Relaxed structures from a DFT study of an O vacancy near the interface of amorphous Al2O3 on amorphous SiO2

They can include metastable forms and reference structures, such as a clean host or a free molecule. Learned potentials proposed many of the starting structures, and made any amorphous part.

A reaction's end (Al52H2O147Si35, charge +2), relaxed in r2SCAN:
236
Lattice="11 0 0 0 11 0 0 0 24.3453" pbc="T T T"
Al 2.403 8.395 0.03
Al 5.387 1.023 0.115
Al 2.522 2.918 0.133
O 2.906 6.351 0.207
Si 7.131 7.423 0.227
O 1.064 1.966 0.349
O 4.2 8.736 0.341
Si 8.92 5.174 0.407
O 4.106 2.181 0.5
Al 6.024 4.825 0.579
O 2.354 10.296 0.577
Al 0.851 0.227 0.714
Al 10.541 2.828 0.822
O 7.677 4.357 1.145
O 9.486 1.538 1.161
O 6.091 6.551 1.187
Al 9.857 7.778 1.191
O 8.099 8.324 1.22
Al 3.82 10.054 1.565
O 5.143 0.21 1.725
O 9.552 6.061 1.653
O 1.887 7.997 1.694
O 2.665 3.712 1.772
Al 2.413 6.322 1.934
O 5.463 4.13 2.09
Al 4.202 2.957 2.168
O 10.943 3.556 2.395
Al 8.521 1.263 2.524
O 0.613 10.884 2.477
O 10.52 8.551 2.561
Al 7.424 9.098 2.791
Al 1.261 9.218 2.823
O 7.505 10.839 2.758
Al 5.472 6.777 2.918
Al 7.154 4.104 2.983
Al 10.35 5.163 2.974
O 1.227 5.545 2.981
O 5.828 8.461 2.985
O 7.109 2.273 3.095
O 3.066 9.908 3.148
Al 5.948 0.864 3.234
Al 1.545 3.689 3.189
O 3.727 6.432 3.193
O 4.437 2.004 3.635
O 8.78 4.382 3.694
Al 0.327 0.892 3.887
O 9.599 1.346 3.943
O 1.679 1.999 3.89
O 6.382 5.609 3.983
O 8.396 8.388 4.061
O 10.168 6.286 4.315
Al 10.203 8.017 4.279
O 2.789 4.066 4.464
O 0.97 8.589 4.473
Al 3.874 10.313 4.637
O 5.56 10.846 4.667
Al 3.069 5.754 4.754
Al 3.17 2.334 4.977
Al 9.127 5.209 5.31
Al 9.401 2.369 5.364
O 10.895 3.265 5.399
O 0.248 10.914 5.439
O 3.016 0.544 5.607
O 3.569 8.822 5.569
Al 6.224 5.941 5.791
Al 7.881 8.243 5.754
O 4.379 5.735 5.923
Al 1.884 8.36 5.899
O 8.404 3.664 6.069
O 8.05 6.417 6.095
O 1.99 6.615 6.051
O 6.117 7.732 6.13
O 7.968 10.05 6.094
Al 6.498 0.047 6.204
O 9.838 8.365 6.161
Al 9.694 10.428 6.397
Al 1.598 0.149 6.555
O 6.531 1.682 6.62
O 9.469 1.237 6.72
O 3.494 2.966 6.742
O 10.325 5.47 6.697
Al 4.739 8.543 6.829
Al 10.936 3.892 6.992
Al 7.136 3.165 7.139
O 6.104 4.595 7.07
O 5.606 9.998 7.246
Al 4.327 4.52 7.303
O 1.698 9.503 7.318
Al 9.734 6.91 7.501
O 1.247 1.428 7.706
O 1.472 4.24 7.714
Al 1.748 5.958 7.678
Al 2.408 2.788 8.209
O 10.113 10.465 8.156
Al 10.478 1.279 8.3
O 10.155 3.077 8.379
O 0.424 6.957 8.413
O 3.331 5.802 8.484
O 8.76 8.089 8.522
O 4.014 8.693 8.485
O 8.753 5.671 8.797
O 7.443 3.256 8.947
O 4.339 3.661 9.036
Al 2.454 9.36 8.957
Al 5.705 9.578 8.976
Al 8.924 9.696 9.187
Al 9.037 4.021 9.331
O 7.315 10.366 9.316
Al 7.758 6.971 9.427
O 5.046 0.089 9.689
O 6.233 7.891 9.655
Al 5.949 3.622 9.807
O 1.868 2.758 9.936
O 2.406 10.83 9.929
Al 3.926 5.235 10.109
O 10.813 1.009 10.175
Al 0.542 6.992 10.156
H 1.213 5.423 10.314
O 1.91 8.128 10.257
O 5.731 5.263 10.421
Al 6.657 0.601 10.502
Al 1.553 1.206 10.781
O 9.517 9.823 10.805
O 9.842 4.069 10.918
O 8.276 1.182 10.964
O 5.907 2.364 11.057
O 4.015 6.783 11.103
Al 4.011 10.822 11.072
Si 9.64 0.364 11.202
O 7.809 6.718 11.175
Al 1.313 3.89 11.28
Al 5.889 6.975 11.25
O 10.345 7.287 11.294
O 3.104 4.288 11.633
Si 2.968 7.937 11.557
O 3.733 9.273 11.767
O 5.771 10.918 11.935
O 3.024 0.955 12.024
O 0.87 2.381 12.209
O 7.516 3.976 12.181
Si 9.047 7.061 12.196
Si 9.082 4.173 12.355
Si 6.368 2.923 12.554
O 10.197 0.547 12.714
O 0.856 5.056 12.73
O 2.065 7.407 12.777
O 6.013 7.747 12.815
H 10.9 5.324 12.895
O 9.364 5.646 12.994
O 5.222 3.881 13.169
Si 3.629 4.028 13.211
O 8.576 8.171 13.242
Si 10.731 1.939 13.345
O 9.644 3.115 13.393
Si 6.045 0.233 13.501
O 6.785 1.702 13.514
Si 3.175 1.087 13.669
Si 1.744 6.123 13.697
O 3.046 2.693 13.912
Si 7.059 8.398 13.858
O 3.089 5.307 14.054
O 6.874 10.016 14.108
O 4.589 0.492 14.156
O 2.045 0.208 14.385
O 0.703 6.504 14.816
O 0.121 1.751 14.878
O 7.004 7.729 15.31
Si 1.047 0.635 15.608
O 0.205 10.412 16.175
Si 10.992 6.558 16.288
O 9.806 5.467 16.427
O 10.363 8.026 16.493
O 1.922 1.318 16.746
Si 6.856 7.831 16.92
O 1.167 6.251 17.323
O 5.402 7.223 17.271
Si 10.678 9.384 17.316
O 7.066 9.409 17.36
O 8.141 1.177 17.608
O 7.827 6.733 17.595
O 1.67 3.701 17.67
Si 8.855 5.507 17.768
O 8.212 4.003 17.923
O 3.158 8.194 17.876
Si 1.881 2.172 18.109
O 9.421 9.978 18.101
Si 7.94 10.594 18.125
Si 1.869 5.176 18.295
O 3.436 5.593 18.3
Si 4.208 7.032 18.31
O 0.74 9.062 18.464
Si 8.013 2.521 18.588
O 3.292 2.002 18.879
O 9.791 6.016 18.992
Si 2.252 8.973 18.956
O 0.742 1.561 19.112
O 2.82 10.455 19.106
O 6.523 2.315 19.221
O 7.274 10.801 19.597
O 1.127 5.166 19.737
O 9.061 2.429 19.845
O 4.707 7.247 19.849
Si 3.354 0.739 19.901
Si 6.346 1.01 20.189
O 4.849 0.467 20.322
Si 10.686 5.684 20.308
O 2.342 8.138 20.34
Si 0.768 1.318 20.74
O 2.328 1.04 21.139
O 9.709 4.678 21.11
Si 3.663 7.537 21.064
Si 9.648 3.094 21.219
O 10.807 0.145 21.266
O 0.193 2.646 21.444
O 0.035 6.792 21.39
O 6.683 1.462 21.675
O 3.376 6.217 21.933
O 4.306 8.662 22.029
O 9.929 8.923 22.104
O 8.775 2.676 22.509
Si 10.035 10.464 22.533
Si 0.039 7.846 22.596
O 8.556 0.068 22.783
Si 7.761 1.467 22.86
O 1.54 8.354 22.909
O 2.505 4.082 23.249
Si 3.447 5.374 23.302
Si 5.066 9.172 23.325
O 5.16 10.744 23.355
O 6.464 8.361 23.486
O 4.978 4.918 23.605
O 8.008 6.233 23.872
O 10.809 10.508 23.935
O 10.52 7.331 24.043
O 6.926 1.744 24.219
O 10.042 4.209 24.223

A reaction's end (Al52H2O147Si35, charge +2), relaxed in r2SCAN:
236
Lattice="11 0 0 0 11 0 0 0 24.3453" pbc="T T T"
Al 2.41 8.389 0.032
Al 5.374 1.033 0.118
Al 2.531 2.942 0.152
O 2.915 6.358 0.224
Si 7.131 7.434 0.228
O 1.083 1.98 0.363
Si 8.925 5.18 0.408
O 4.209 8.72 0.356
O 4.112 2.208 0.524
Al 6.043 4.843 0.592
O 2.376 10.297 0.569
Al 0.884 0.237 0.697
Al 10.556 2.845 0.818
O 9.484 1.567 1.138
O 7.69 4.364 1.167
O 6.096 6.568 1.2
Al 9.863 7.781 1.188
O 8.105 8.336 1.214
Al 3.835 10.053 1.565
O 5.143 0.227 1.735
O 9.547 6.064 1.665
O 1.893 8.008 1.701
O 2.671 3.751 1.792
Al 2.422 6.335 1.954
O 5.474 4.163 2.11
Al 4.21 2.994 2.182
O 10.958 3.578 2.389
Al 8.523 1.287 2.498
O 10.526 8.575 2.549
O 0.635 10.911 2.461
O 7.509 10.866 2.748
Al 7.42 9.125 2.768
Al 1.268 9.238 2.818
Al 5.471 6.802 2.93
Al 7.159 4.125 2.999
Al 10.353 5.173 2.986
O 1.219 5.578 3.001
O 5.824 8.491 2.972
O 7.117 2.293 3.105
O 3.064 9.939 3.145
Al 5.952 0.889 3.233
Al 1.551 3.739 3.214
O 3.725 6.467 3.229
O 4.442 2.044 3.648
O 8.794 4.35 3.738
Al 0.344 0.933 3.85
O 9.621 1.395 3.905
O 1.677 2.057 3.929
O 6.399 5.639 3.999
O 8.398 8.433 4.04
O 10.145 6.319 4.307
Al 10.202 8.05 4.268
O 2.807 4.128 4.484
O 0.969 8.604 4.469
Al 3.868 10.357 4.63
O 5.558 10.878 4.665
Al 3.059 5.818 4.811
Al 3.185 2.395 4.995
Al 9.385 2.511 5.256
O 10.864 3.45 5.344
Al 9.163 5.25 5.342
O 0.281 10.954 5.393
O 3.043 0.601 5.613
O 3.55 8.861 5.55
Al 7.898 8.298 5.731
Al 6.243 5.98 5.801
Al 1.865 8.413 5.913
O 4.375 5.853 5.978
O 8.404 3.741 6.112
O 8.084 6.471 6.122
O 1.967 6.679 6.141
O 6.144 7.78 6.08
O 9.819 8.433 6.135
O 7.956 10.114 6.089
Al 6.468 0.087 6.212
Al 9.686 10.544 6.275
Al 1.61 0.215 6.532
O 9.505 1.346 6.603
O 6.524 1.719 6.642
O 10.382 5.558 6.733
O 3.464 3.053 6.757
Al 4.739 8.539 6.776
Al 10.93 3.949 6.991
O 6.087 4.636 7.059
Al 7.126 3.21 7.158
O 5.585 10.006 7.237
Al 4.308 4.601 7.341
O 1.707 9.584 7.317
Al 9.681 6.942 7.506
O 1.24 1.514 7.653
O 1.422 4.322 7.794
Al 1.633 6.081 7.795
O 10.074 10.559 8.035
Al 10.478 1.355 8.218
Al 2.394 2.861 8.222
O 10.129 3.118 8.359
O 4.016 8.65 8.438
O 3.255 5.814 8.549
O 0.299 7.179 8.511
O 8.731 8.102 8.536
O 8.702 5.689 8.763
Al 2.519 9.41 8.923
O 7.435 3.273 8.96
O 4.368 3.693 9.039
Al 5.678 9.522 8.958
Al 8.878 9.758 8.99
Al 9.022 4.061 9.346
O 7.293 10.301 9.295
Al 7.732 6.964 9.459
O 5.064 0.003 9.735
O 6.199 7.865 9.654
Al 5.958 3.61 9.862
H 1.067 5.044 9.917
O 2.484 10.859 9.897
O 1.901 2.748 9.955
O 10.902 0.969 10.084
Al 3.928 5.236 10.138
Al 0.034 8.049 10.103
O 1.804 8.311 10.245
Al 6.673 0.514 10.535
O 5.715 5.255 10.484
H 0.782 5.415 10.516
O 9.953 9.611 10.457
Al 1.64 1.171 10.758
O 8.398 0.813 10.906
O 9.809 4.041 10.902
Si 9.845 0.18 11.082
O 5.999 2.288 11.063
O 3.942 6.814 11.064
Al 4.058 10.754 11.14
O 7.777 6.709 11.19
Al 5.851 6.971 11.275
O 10.322 7.141 11.331
Al 1.427 3.725 11.433
Si 2.846 7.925 11.549
O 3.21 4.22 11.597
O 3.648 9.24 11.829
O 3.111 0.949 12.03
O 5.802 10.844 11.977
O 0.919 2.18 12.208
O 7.584 3.894 12.174
Si 9.022 6.949 12.254
Si 9.17 4.143 12.389
O 10.335 0.302 12.609
Si 6.429 2.888 12.579
O 0.873 4.872 12.598
O 1.91 7.333 12.691
O 5.989 7.755 12.825
O 9.229 5.588 13.097
O 5.264 3.829 13.19
Si 3.669 4.051 13.221
O 8.567 8.171 13.198
Si 10.736 1.745 13.298
O 9.662 2.922 13.296
Si 6.084 0.204 13.539
O 6.862 1.646 13.507
Si 1.584 5.97 13.54
Si 3.223 1.105 13.679
O 3.057 2.708 13.899
Si 7.066 8.371 13.86
O 3.053 5.335 13.974
O 4.641 0.528 14.184
O 6.892 9.983 14.158
O 2.115 0.205 14.4
O 0.619 6.381 14.731
O 0.032 1.528 14.844
O 7.03 7.674 15.297
Si 1.069 0.541 15.609
Si 10.965 6.476 16.206
O 0.353 10.246 16.178
O 9.786 5.388 16.429
O 10.319 7.941 16.447
O 1.838 1.326 16.752
Si 6.866 7.807 16.902
O 1.164 6.232 17.241
O 5.393 7.258 17.254
Si 10.692 9.268 17.291
O 7.094 9.385 17.328
O 8.148 1.158 17.602
O 7.803 6.691 17.593
O 1.721 3.715 17.65
Si 8.844 5.476 17.765
O 3.177 8.263 17.916
O 8.19 3.979 17.954
O 9.456 9.968 18.026
Si 1.879 2.19 18.106
Si 7.968 10.566 18.093
Si 1.877 5.204 18.247
O 3.435 5.644 18.28
Si 4.213 7.075 18.307
O 0.687 8.895 18.489
Si 8.005 2.488 18.596
O 3.31 1.956 18.825
O 9.781 6.02 18.974
Si 2.196 8.948 18.995
O 0.747 1.668 19.164
O 6.519 2.257 19.232
O 2.628 10.472 19.191
O 7.305 10.748 19.573
O 1.138 5.202 19.695
O 4.726 7.256 19.85
Si 3.336 0.731 19.891
O 9.057 2.397 19.852
O 4.837 0.358 20.224
Si 6.335 0.927 20.163
Si 10.696 5.699 20.274
O 2.343 8.102 20.366
Si 0.796 1.344 20.774
O 9.749 4.67 21.076
Si 3.682 7.526 21.066
O 10.938 0.068 21.246
O 2.378 1.152 21.154
Si 9.606 3.098 21.221
O 0.018 6.806 21.371
O 0.105 2.571 21.561
O 6.624 1.343 21.672
O 3.405 6.211 21.945
O 4.302 8.656 22.042
O 9.913 8.93 22.135
O 8.613 2.796 22.459
Si 10.091 10.479 22.512
Si 0.022 7.836 22.595
O 8.651 0.175 22.722
Si 7.732 1.491 22.823
O 1.521 8.34 22.929
O 2.503 4.097 23.263
Si 3.458 5.38 23.318
Si 5.058 9.172 23.334
O 5.114 10.745 23.381
O 6.469 8.38 23.491
O 4.983 4.915 23.63
O 7.99 6.226 23.88
O 10.832 10.517 23.935
O 10.496 7.299 24.036
O 6.919 1.728 24.204
O 10.041 4.215 24.213

A reaction's end (Al52H2O147Si35, charge +2), relaxed in r2SCAN:
236
Lattice="11 0 0 0 11 0 0 0 24.3453" pbc="T T T"
Al 5.33 1.002 0.109
Al 2.402 8.307 0.056
Al 2.468 2.893 0.204
Si 7.107 7.405 0.249
O 1.034 1.905 0.331
O 2.911 6.291 0.265
Si 8.883 5.138 0.424
O 4.199 8.664 0.363
O 4.071 2.176 0.533
Al 5.975 4.812 0.583
O 2.354 10.223 0.569
Al 0.864 0.163 0.677
Al 10.513 2.787 0.768
O 9.435 1.503 1.064
O 7.622 4.331 1.166
O 6.04 6.537 1.193
Al 9.839 7.717 1.256
O 8.077 8.265 1.275
Al 3.815 9.996 1.557
O 5.104 0.179 1.72
O 9.516 5.986 1.696
O 1.883 7.932 1.724
O 2.565 3.612 1.885
Al 2.403 6.263 1.993
O 5.391 4.119 2.101
Al 4.138 2.932 2.206
O 10.892 3.507 2.345
Al 8.443 1.205 2.389
O 0.654 10.844 2.452
O 10.517 8.551 2.589
O 7.457 10.798 2.731
Al 7.402 9.059 2.828
Al 1.275 9.165 2.836
Al 5.433 6.773 2.92
Al 7.059 4.074 2.963
Al 10.382 5.11 3.005
O 1.202 5.504 3.014
O 5.789 8.454 3.013
O 7.06 2.232 3.051
O 3.079 9.844 3.147
Al 5.909 0.819 3.213
O 3.711 6.382 3.276
Al 1.42 3.675 3.367
O 4.391 1.942 3.645
Al 0.287 0.797 3.849
O 9.57 1.328 3.809
O 8.682 4.215 3.765
O 6.378 5.617 3.951
O 1.55 1.978 4.055
O 8.391 8.435 4.114
O 10.074 6.342 4.209
Al 10.207 8.063 4.331
O 2.829 3.999 4.542
O 1.006 8.549 4.497
Al 3.88 10.219 4.642
Al 9.438 2.824 4.738
O 5.549 10.853 4.691
O 10.884 3.89 4.884
Al 3.111 5.689 4.861
Al 3.131 2.216 4.974
Al 9.293 5.341 5.371
O 0.175 10.824 5.381
O 2.957 0.426 5.576
O 3.59 8.739 5.594
Al 6.313 5.937 5.752
Al 8.013 8.278 5.841
Al 1.893 8.288 5.943
O 8.103 10.173 6.037
O 4.418 5.685 6.079
O 8.08 6.381 6.136
O 1.996 6.544 6.08
O 6.187 7.733 6.144
Al 6.557 0.035 6.173
Al 9.595 0.135 6.22
O 8.774 3.808 6.203
O 9.861 8.154 6.17
O 10.066 1.856 6.265
Al 1.527 0.049 6.524
O 7.021 1.61 6.591
O 6.267 4.326 6.656
O 3.571 2.745 6.758
Al 10.671 3.62 6.755
O 10.49 5.497 6.811
Al 4.793 8.527 6.837
Al 7.455 3.151 7.128
Al 4.575 4.179 7.063
O 5.644 10.013 7.22
O 1.665 9.453 7.338
O 1.347 4.002 7.374
Al 1.237 5.769 7.488
Al 9.71 6.953 7.571
O 1.301 1.306 7.734
O 9.845 10.948 7.982
Al 2.32 2.75 8.123
O 8.681 8.242 8.429
Al 10.675 1.421 8.527
O 10.152 3.108 8.467
O 0.318 7.024 8.485
O 4.036 8.694 8.466
O 7.534 3.437 8.914
O 4.548 3.971 8.856
O 2.66 5.714 8.892
O 8.788 5.822 8.873
Al 2.473 9.356 8.972
Al 5.694 9.636 8.976
Al 8.867 9.886 9.012
O 7.267 10.491 9.251
Al 9.126 4.163 9.421
Al 7.814 7.161 9.52
H 1.926 5.602 9.562
O 5.015 0.11 9.711
O 6.24 8.001 9.697
Al 6.068 3.787 9.806
O 1.876 2.78 9.884
O 2.435 10.823 9.957
O 10.912 0.999 10.242
Al 3.952 5.282 10.162
Al 0.478 7.123 10.23
O 1.897 8.194 10.269
H 0.994 5.511 10.45
Al 6.648 0.677 10.494
O 5.755 5.366 10.493
O 9.555 9.873 10.601
Al 1.658 1.223 10.829
O 8.313 1.201 10.898
O 5.965 2.454 10.979
O 9.977 4.151 10.969
O 4.018 6.863 11.104
Al 4.039 10.797 11.129
Si 9.653 0.36 11.18
O 7.782 6.837 11.238
Al 5.888 7.075 11.305
O 10.264 7.402 11.342
Al 1.267 3.884 11.363
O 3.17 4.278 11.543
Si 2.913 7.955 11.605
O 3.667 9.296 11.883
O 5.802 10.966 11.941
O 3.114 1.014 12.021
O 7.664 3.984 12.08
O 0.907 2.291 12.217
Si 9.018 7.128 12.298
Si 9.229 4.287 12.435
Si 6.457 3.017 12.495
O 10.146 0.522 12.708
O 0.873 4.883 12.736
O 1.919 7.331 12.686
O 5.989 7.868 12.855
O 5.285 3.959 13.093
O 9.244 5.743 13.106
Si 3.676 4.112 13.157
Si 10.73 1.905 13.346
O 8.556 8.294 13.291
O 6.842 1.779 13.449
O 9.688 3.117 13.406
Si 6.087 0.323 13.505
Si 1.622 5.997 13.605
Si 3.229 1.175 13.672
O 3.104 2.777 13.878
Si 7.042 8.493 13.906
O 3.117 5.392 13.961
O 4.645 0.602 14.172
O 6.883 10.113 14.161
O 2.111 0.265 14.368
O 0.708 6.448 14.819
O 0.098 1.669 14.878
O 6.961 7.784 15.337
Si 1.079 0.596 15.594
O 0.3 10.321 16.139
Si 10.984 6.508 16.263
O 9.792 5.424 16.452
O 10.345 7.978 16.48
O 1.909 1.292 16.758
Si 6.832 7.825 16.949
O 1.132 6.221 17.342
O 5.388 7.198 17.311
Si 10.686 9.338 17.28
O 7.037 9.394 17.414
O 8.095 1.174 17.609
O 7.817 6.722 17.593
O 1.641 3.665 17.688
Si 8.839 5.492 17.782
O 3.131 8.153 17.908
O 8.179 3.994 17.959
O 9.427 9.999 18.014
Si 1.862 2.139 18.122
Si 7.938 10.587 18.123
Si 1.838 5.145 18.3
O 3.409 5.551 18.309
Si 4.18 6.989 18.328
O 0.699 9.012 18.476
Si 7.982 2.505 18.604
O 3.276 1.963 18.891
O 9.755 5.998 19.026
Si 2.21 8.931 18.973
O 0.727 1.528 19.132
O 2.775 10.416 19.122
O 6.503 2.293 19.266
O 7.309 10.789 19.618
O 9.044 2.379 19.849
O 1.102 5.133 19.751
Si 3.339 0.694 19.904
O 4.663 7.185 19.878
Si 6.335 0.966 20.203
O 4.841 0.399 20.295
Si 10.66 5.638 20.323
O 2.303 8.11 20.371
Si 0.757 1.264 20.753
O 9.689 4.618 21.118
Si 3.618 7.486 21.083
O 2.321 1.001 21.152
Si 9.62 3.036 21.226
O 10.809 0.068 21.266
O 0.008 6.715 21.443
O 0.155 2.569 21.482
O 6.628 1.385 21.712
O 3.314 6.175 21.968
O 4.286 8.591 22.058
O 9.906 8.855 22.127
O 8.725 2.628 22.508
Si 10.021 10.403 22.528
Si 0.004 7.775 22.638
O 8.545 0.016 22.779
Si 7.735 1.405 22.871
O 1.508 8.269 22.958
O 2.449 4.051 23.318
Si 3.41 5.328 23.328
Si 5.04 9.134 23.339
O 5.071 10.708 23.375
O 6.467 8.373 23.52
O 4.947 4.87 23.599
O 7.964 6.2 23.901
O 10.792 10.449 23.934
O 10.47 7.278 24.091
O 6.903 1.664 24.244
O 9.984 4.177 24.2

A reaction's end (Al52H2O147Si35, charge +2), relaxed in r2SCAN:
236
Lattice="11 0 0 0 11 0 0 0 24.3453" pbc="T T T"
Al 5.329 1.026 0.096
Al 2.385 8.335 0.055
Al 2.451 2.908 0.199
O 1.01 1.929 0.338
O 2.902 6.315 0.281
Si 7.098 7.426 0.258
O 4.18 8.696 0.345
Si 8.869 5.154 0.449
O 4.058 2.191 0.522
Al 5.965 4.838 0.599
O 2.333 10.256 0.564
Al 0.837 0.187 0.682
Al 10.496 2.799 0.812
O 9.449 1.502 1.165
O 7.608 4.351 1.188
O 6.025 6.564 1.201
Al 9.836 7.728 1.27
O 8.075 8.287 1.277
Al 3.8 10.03 1.542
O 5.106 0.199 1.708
O 9.498 6.001 1.721
O 1.879 7.972 1.728
O 2.555 3.628 1.876
Al 2.395 6.306 2.009
O 5.379 4.139 2.11
Al 4.13 2.952 2.192
O 10.879 3.514 2.392
Al 8.44 1.227 2.48
O 0.64 10.881 2.463
O 10.519 8.576 2.593
Al 7.394 9.077 2.829
Al 1.27 9.198 2.845
O 7.448 10.819 2.764
Al 5.412 6.798 2.932
Al 7.054 4.098 2.985
Al 10.361 5.127 3.034
O 1.18 5.534 2.995
O 5.781 8.477 3.016
O 7.045 2.254 3.071
O 3.071 9.882 3.135
Al 5.891 0.844 3.21
O 3.687 6.426 3.305
Al 1.437 3.723 3.354
O 4.374 1.963 3.629
O 8.681 4.221 3.795
Al 0.298 0.843 3.857
O 6.372 5.64 3.944
O 9.541 1.332 3.951
O 1.538 2.037 4.066
O 8.395 8.455 4.103
O 10.081 6.372 4.228
Al 10.21 8.092 4.339
O 2.823 4.056 4.537
O 1.008 8.578 4.506
Al 3.869 10.253 4.632
O 5.538 10.884 4.693
Al 9.459 2.887 4.819
O 10.878 3.978 4.939
Al 3.078 5.744 4.914
Al 3.134 2.266 4.969
Al 9.349 5.383 5.428
O 0.189 10.87 5.378
O 2.959 0.467 5.555
O 3.584 8.781 5.591
Al 6.32 5.958 5.741
Al 8.014 8.289 5.824
Al 1.883 8.323 5.965
O 8.112 10.186 6.028
Al 9.576 0.229 6.131
O 4.428 5.743 6.079
O 8.082 6.402 6.119
O 6.196 7.763 6.12
Al 6.569 0.052 6.153
O 1.988 6.597 6.173
O 9.848 8.185 6.176
O 8.793 3.854 6.264
O 10.165 1.925 6.355
Al 1.544 0.103 6.52
O 7.136 1.614 6.532
O 6.25 4.344 6.646
O 3.602 2.785 6.711
Al 10.752 3.741 6.816
Al 4.804 8.553 6.81
O 10.537 5.573 6.904
Al 7.436 3.176 7.124
Al 4.554 4.242 7.067
O 5.674 10.034 7.226
O 1.682 9.511 7.346
O 1.407 4.084 7.429
Al 9.699 6.99 7.591
O 1.367 1.37 7.719
Al 1.335 5.888 7.735
O 9.83 0.001 7.902
Al 2.403 2.82 8.127
Al 10.681 1.5 8.372
O 8.602 8.226 8.411
O 4.065 8.707 8.449
O 10.17 3.185 8.497
O 0.198 7.256 8.598
O 4.472 3.917 8.848
O 8.69 5.819 8.808
Al 8.874 9.886 8.836
O 7.458 3.406 8.919
Al 2.531 9.394 8.95
O 2.623 5.819 8.957
Al 5.707 9.605 8.977
O 7.312 10.394 9.296
Al 9.04 4.187 9.38
Al 7.739 7.121 9.508
O 5.09 0.095 9.73
O 6.196 7.975 9.725
Al 5.975 3.747 9.832
O 1.982 2.774 9.886
O 2.539 10.864 9.911
H 1.11 5.175 9.987
O 0.001 0.989 10.102
Al 3.837 5.363 10.116
Al 0.063 8.091 10.164
H 0.426 5.067 10.323
O 1.812 8.385 10.315
O 9.975 9.693 10.295
Al 6.711 0.599 10.533
O 5.673 5.352 10.484
Al 1.736 1.22 10.755
O 8.45 0.906 10.875
O 9.76 4.17 10.946
Si 9.874 0.219 11.039
O 6.04 2.393 11.015
O 3.958 6.903 11.117
Al 4.089 10.791 11.136
O 7.78 6.796 11.232
Al 5.833 7.041 11.319
Al 1.455 3.809 11.361
O 10.309 7.297 11.439
O 3.235 4.251 11.568
Si 2.853 7.998 11.611
O 3.661 9.314 11.897
O 3.164 1.021 12.011
O 5.841 10.904 11.967
O 0.943 2.254 12.149
O 7.574 3.994 12.24
Si 9.007 7.035 12.325
Si 9.162 4.228 12.445
O 10.369 0.342 12.566
Si 6.433 2.95 12.568
O 0.905 4.92 12.576
O 1.921 7.402 12.758
O 5.972 7.803 12.878
Si 10.77 1.8 13.245
O 5.246 3.841 13.192
Si 3.657 4.081 13.202
O 9.233 5.668 13.159
O 9.684 2.969 13.28
O 8.538 8.238 13.283
Si 6.097 0.262 13.537
O 6.887 1.697 13.473
Si 1.596 6.003 13.544
Si 3.234 1.152 13.666
O 3.029 2.747 13.893
Si 7.03 8.423 13.923
O 3.072 5.371 13.961
O 4.658 0.606 14.177
O 6.861 10.039 14.204
O 2.131 0.208 14.345
O 0.076 1.566 14.79
O 0.64 6.35 14.765
O 6.976 7.711 15.352
Si 1.077 0.54 15.552
O 0.309 10.269 16.119
Si 10.972 6.451 16.23
O 9.768 5.388 16.452
O 10.357 7.931 16.458
O 1.877 1.286 16.705
Si 6.829 7.784 16.961
O 1.135 6.162 17.293
O 5.384 7.155 17.314
Si 10.687 9.292 17.261
O 7.026 9.361 17.408
O 8.105 1.14 17.598
O 7.816 6.699 17.629
O 1.585 3.621 17.712
Si 8.835 5.463 17.792
O 3.104 8.072 17.888
O 8.171 3.966 17.954
O 9.421 9.953 17.985
Si 1.828 2.087 18.098
Si 7.937 10.552 18.11
Si 1.829 5.108 18.285
O 3.409 5.486 18.286
Si 4.17 6.929 18.32
O 0.697 8.985 18.466
Si 7.983 2.474 18.589
O 3.246 1.922 18.864
Si 2.214 8.895 18.944
O 9.761 5.96 19.031
O 2.825 10.368 19.031
O 0.703 1.426 19.089
O 6.498 2.262 19.232
O 7.307 10.763 19.605
O 1.121 5.153 19.748
O 9.042 2.359 19.838
Si 3.335 0.641 19.859
O 4.641 7.143 19.871
Si 6.332 0.945 20.182
O 4.837 0.386 20.284
Si 10.672 5.624 20.331
O 2.306 8.125 20.369
Si 0.738 1.189 20.715
O 2.297 0.891 21.103
O 9.724 4.585 21.128
Si 3.617 7.491 21.08
Si 9.649 3.002 21.208
O 10.753 0.039 21.259
O 0.191 2.531 21.419
O 10.998 6.708 21.451
O 6.643 1.394 21.68
O 3.303 6.2 21.987
O 4.304 8.606 22.032
O 9.874 8.831 22.163
O 8.782 2.573 22.503
Si 9.984 10.385 22.541
Si 10.993 7.763 22.652
O 8.502 10.982 22.797
Si 7.732 1.397 22.854
O 1.491 8.284 22.958
O 2.434 4.076 23.322
Si 3.399 5.35 23.345
Si 5.035 9.155 23.325
O 5.07 10.731 23.361
O 6.458 8.391 23.526
O 4.934 4.887 23.614
O 7.955 6.215 23.917
O 10.767 10.469 23.938
O 10.481 7.262 24.114
O 6.897 1.695 24.216
O 9.958 4.176 24.232
